Relaxed crystal structures

CsNa5Bi2 (P3m1), relaxed in r2SCAN+rVV10:
{"group": "P3m1", "cell": {"a": 5.441, "c": 11.373}, "sites": [["Cs", "1a", 0, 0, 0], ["Na", "1a", 0, 0, 0.3378], ["Na", "1b", "1/3", "2/3", 0.4783], ["Na", "1b", "1/3", "2/3", 0.7505], ["Na", "1c", "2/3", "1/3", 0.2277], ["Na", "1c", "2/3", "1/3", 0.6166], ["Bi", "1a", 0, 0, 0.6395], ["Bi", "1b", "1/3", "2/3", 0.2077]]}

RbNa5As2 (Immm), relaxed in r2SCAN+rVV10:
{"group": "Immm", "cell": {"a": 4.969, "b": 8.899, "c": 11.381}, "sites": [["Rb", "2a", 0, 0, 0], ["Na", "2d", 0.5, 0, 0.5], ["Na", "8l", 0, 0.1762, 0.3032], ["As", "4j", 0.5, 0, 0.2532]]}

CsNa5Bi2 (Immm), relaxed in r2SCAN+rVV10:
{"group": "Immm", "cell": {"a": 5.386, "b": 9.555, "c": 12.348}, "sites": [["Cs", "2a", 0, 0, 0], ["Na", "2d", 0.5, 0, 0.5], ["Na", "8l", 0, 0.1748, 0.3045], ["Bi", "4j", 0.5, 0, 0.2533]]}

RbNa5Bi2 (Immm), relaxed in r2SCAN+rVV10:
{"group": "Immm", "cell": {"a": 5.332, "b": 9.624, "c": 11.969}, "sites": [["Rb", "2a", 0, 0, 0], ["Na", "2d", 0.5, 0, 0.5], ["Na", "8l", 0, 0.1746, 0.3048], ["Bi", "4j", 0.5, 0, 0.2451]]}
